Relaxed structures: I-42d CdGeAs2(110) on P63/mmc InSe(0001)

2 cells of CdGeAs2(110) on 7 of InSe(0001), with [1-1-1] along [1-100]; the film is strained by +4.9% and −1.4% in the plane and −0.7% along its normal. The learned potential PET-MAD placed the film on the substrate, for up to three pairs of terminations. DFT then relaxed up to 6 Å on each side of the interface, with the rest of the substrate held and the rest of the film rigid, and the same atoms of each slab alone.

The interface (44 As, 22 Cd, 22 Ge, 42 In and 42 Se atoms), relaxed in r2SCAN+rVV10:
172
Lattice="0 6.9726 0 -14.0897 -3.4863 0 0 0 60.48" pbc="T T F"
Se -14.083 -1.156 6.786
Se -10.058 -1.156 6.786
Se -6.032 -1.156 6.786
Se -12.07 2.33 6.786
Se -8.045 2.33 6.786
Se -4.019 2.33 6.786
Se -2.006 5.816 6.786
In -12.071 -2.317 8.056
In -14.084 1.17 8.056
In -10.058 1.17 8.056
In -6.033 1.17 8.056
In -2.007 1.17 8.056
In -8.045 4.656 8.056
In -4.02 4.656 8.056
In -12.077 -2.324 10.854
In -10.064 1.162 10.854
In -6.038 1.162 10.854
In -2.013 1.162 10.854
In -8.051 4.648 10.854
In -4.026 4.648 10.854
In 0 4.648 10.854
Se -10.064 -1.162 12.121
Se -6.038 -1.162 12.121
Se -12.077 2.324 12.121
Se -8.051 2.324 12.121
Se -4.026 2.324 12.121
Se 0 2.324 12.121
Se -2.013 5.81 12.121
Se -12.077 -2.324 15.25
Se -10.064 1.162 15.25
Se -6.038 1.162 15.25
Se -2.013 1.162 15.25
Se -8.051 4.648 15.25
Se -4.026 4.648 15.25
Se 0 4.648 15.25
In -10.064 -1.162 16.518
In -6.038 -1.162 16.518
In -12.077 2.324 16.518
In -8.051 2.324 16.518
In -4.026 2.324 16.518
In 0 2.324 16.518
In -2.013 5.81 16.518
In -10.064 -1.162 19.309
In -6.038 -1.162 19.309
In -12.077 2.324 19.309
In -8.051 2.324 19.309
In -4.026 2.324 19.309
In 0 2.324 19.309
In -2.013 5.81 19.309
Se -12.077 -2.324 20.577
Se -10.064 1.162 20.577
Se -6.038 1.162 20.577
Se -2.013 1.162 20.577
Se -8.051 4.648 20.577
Se -4.026 4.648 20.577
Se 0 4.648 20.577
Se -10.064 -1.162 23.706
Se -6.038 -1.162 23.706
Se -12.077 2.324 23.706
Se -8.051 2.324 23.706
Se -4.026 2.324 23.706
Se 0 2.324 23.706
Se -2.013 5.81 23.706
In -12.069 -2.329 24.961
In -10.064 1.159 24.969
In -6.037 1.165 24.974
In -2.018 1.16 24.984
In -4.023 4.646 24.982
In -8.057 4.653 24.953
In -0.002 4.652 24.968
In -12.04 -2.344 27.734
In -8.076 4.685 27.719
In -10.061 1.144 27.754
In -2.02 1.147 27.789
In -6.046 1.19 27.766
In -0.011 4.645 27.752
In -4.028 4.653 27.786
Se -14.049 -1.183 28.972
Se -10.071 -1.166 29.048
Se -6.065 -1.148 28.999
Se -12.074 2.302 29.014
Se -8.067 2.376 28.992
Se -4.036 2.329 29.077
Se -2.008 5.798 29.076
As -8.364 0.742 31.953
As -1.362 2.557 32.014
As -12.245 3.687 32.355
As -5.181 5.404 32.371
Cd -10.883 1.303 32.688
Cd -3.888 3.007 32.702
Ge -7.596 -1.247 32.903
Ge -0.569 0.546 32.894
As -8.765 4.183 34.321
As -1.709 5.958 34.321
Ge -11.254 -2.486 34.439
Cd -7.689 1.685 34.384
Cd -0.627 3.473 34.423
Ge -4.197 -0.774 34.457
As -12.029 -0.163 34.584
As -5.006 1.539 34.597
As -12.058 3.289 36.428
As -5.016 5.016 36.439
Cd -7.704 -1.708 36.555
Cd -0.653 0.042 36.561
Ge -11.246 0.979 36.582
Ge -4.205 2.709 36.577
As -8.758 0.782 36.662
As -1.713 2.527 36.668
As -12.269 -0.074 38.534
As -5.224 1.669 38.534
Cd -11.25 -2.545 38.64
Cd -4.205 -0.802 38.64
Ge -7.722 1.815 38.642
Ge -0.677 3.558 38.642
As -8.559 4.117 38.775
As -1.514 5.86 38.775
As -8.557 0.632 40.612
As -1.513 2.375 40.612
Ge -7.723 -1.67 40.744
Ge -0.678 0.073 40.744
Cd -11.246 0.942 40.75
Cd -4.201 2.685 40.75
As -12.268 3.409 40.853
As -5.223 5.152 40.853
As -8.746 4.284 42.717
As -1.702 6.027 42.717
Ge -11.244 -2.543 42.825
Ge -4.199 -0.799 42.825
Cd -7.727 1.813 42.823
Cd -0.682 3.556 42.823
As -12.081 -0.241 42.959
As -5.036 1.502 42.959
As -12.08 3.247 44.795
As -5.035 4.99 44.795
Cd -7.723 -1.673 44.933
Cd -0.679 0.07 44.933
Ge -11.246 0.945 44.927
Ge -4.201 2.688 44.927
As -8.746 0.794 45.036
As -1.701 2.538 45.036
As -12.269 -0.074 46.901
As -5.224 1.669 46.901
Cd -11.25 -2.545 47.006
Cd -4.205 -0.802 47.006
Ge -7.722 1.815 47.008
Ge -0.677 3.558 47.008
As -8.559 4.117 47.142
As -1.514 5.86 47.142
As -8.53 0.642 49.005
As -1.485 2.385 49.005
Ge -7.708 -1.679 49.103
Ge -0.664 0.064 49.103
Cd -11.234 0.95 49.096
Cd -4.189 2.693 49.096
As -12.255 3.419 49.215
As -5.21 5.162 49.215
As -8.727 4.27 51.063
As -1.683 6.014 51.063
Ge -11.226 -2.512 51.209
Ge -4.181 -0.769 51.209
As -12.096 -0.212 51.341
As -5.051 1.531 51.341
Cd -7.775 1.786 51.294
Cd -0.731 3.529 51.294
Ge -10.83 1.202 52.815
Ge -3.785 2.946 52.815
Cd -7.478 -1.268 52.886
Cd -0.434 0.475 52.886
As -11.835 3.392 53.313
As -4.79 5.135 53.313
As -8.678 0.983 53.695
As -1.633 2.726 53.695

The strained slab of I-42d CdGeAs2(110) alone (44 As, 22 Cd and 22 Ge atoms), relaxed in r2SCAN+rVV10:
88
Lattice="0 6.9726 0 -14.0897 -3.4863 0 0 0 35.84" pbc="T T F"
As -8.362 0.79 7.037
As -1.317 2.533 7.037
As -12.225 3.652 7.457
As -5.18 5.396 7.458
Cd -10.853 1.282 7.86
Cd -3.809 3.025 7.859
Ge -7.592 -1.208 7.973
Ge -0.546 0.535 7.973
As -8.753 4.23 9.415
As -1.708 5.973 9.415
Ge -11.246 -2.5 9.534
Ge -4.201 -0.756 9.534
Cd -7.693 1.73 9.472
Cd -0.648 3.473 9.472
As -12.05 -0.187 9.695
As -5.005 1.557 9.695
As -12.053 3.284 11.524
As -5.008 5.028 11.524
Cd -7.694 -1.69 11.658
Cd -0.649 0.053 11.658
As -8.754 0.796 11.75
Ge -11.247 0.974 11.675
As -1.709 2.54 11.75
Ge -4.202 2.717 11.676
As -12.27 -0.066 13.628
As -5.225 1.677 13.628
Cd -11.25 -2.537 13.734
Cd -4.205 -0.794 13.734
Ge -7.723 1.823 13.736
Ge -0.678 3.566 13.736
As -8.56 4.125 13.869
As -1.515 5.868 13.869
As -8.558 0.64 15.706
As -1.514 2.383 15.706
Ge -7.724 -1.662 15.837
Ge -0.679 0.081 15.837
Cd -11.247 0.949 15.844
Cd -4.202 2.693 15.844
As -12.269 3.417 15.947
As -5.224 5.16 15.947
As -8.747 4.292 17.811
As -1.702 6.035 17.811
Ge -11.245 -2.535 17.919
Ge -4.2 -0.792 17.919
Cd -7.728 1.821 17.917
Cd -0.683 3.564 17.917
As -12.082 -0.233 18.052
As -5.037 1.51 18.052
As -12.081 3.255 19.889
As -5.036 4.998 19.889
Cd -7.724 -1.665 20.027
Cd -0.679 0.078 20.027
Ge -11.246 0.953 20.021
Ge -4.202 2.696 20.021
As -8.747 0.802 20.13
As -1.702 2.546 20.13
As -12.27 -0.066 21.994
As -5.225 1.677 21.994
Cd -11.25 -2.537 22.1
Cd -4.205 -0.794 22.1
Ge -7.723 1.823 22.102
Ge -0.678 3.566 22.102
As -8.56 4.125 22.236
As -1.515 5.868 22.236
As -8.53 0.65 24.099
As -1.486 2.393 24.099
Ge -7.709 -1.671 24.197
Ge -0.664 0.072 24.197
Cd -11.235 0.958 24.19
Cd -4.19 2.701 24.19
As -12.256 3.427 24.309
As -5.211 5.17 24.309
As -8.728 4.278 26.157
As -1.684 6.021 26.157
Ge -11.227 -2.505 26.303
Ge -4.182 -0.761 26.303
As -12.097 -0.204 26.434
As -5.052 1.539 26.434
Cd -7.776 1.794 26.389
Cd -0.732 3.537 26.389
Ge -10.831 1.21 27.909
Ge -3.786 2.954 27.909
Cd -7.479 -1.26 27.98
Cd -0.434 0.483 27.98
As -11.836 3.4 28.407
As -4.791 5.143 28.407
As -8.679 0.991 28.789
As -1.634 2.734 28.789
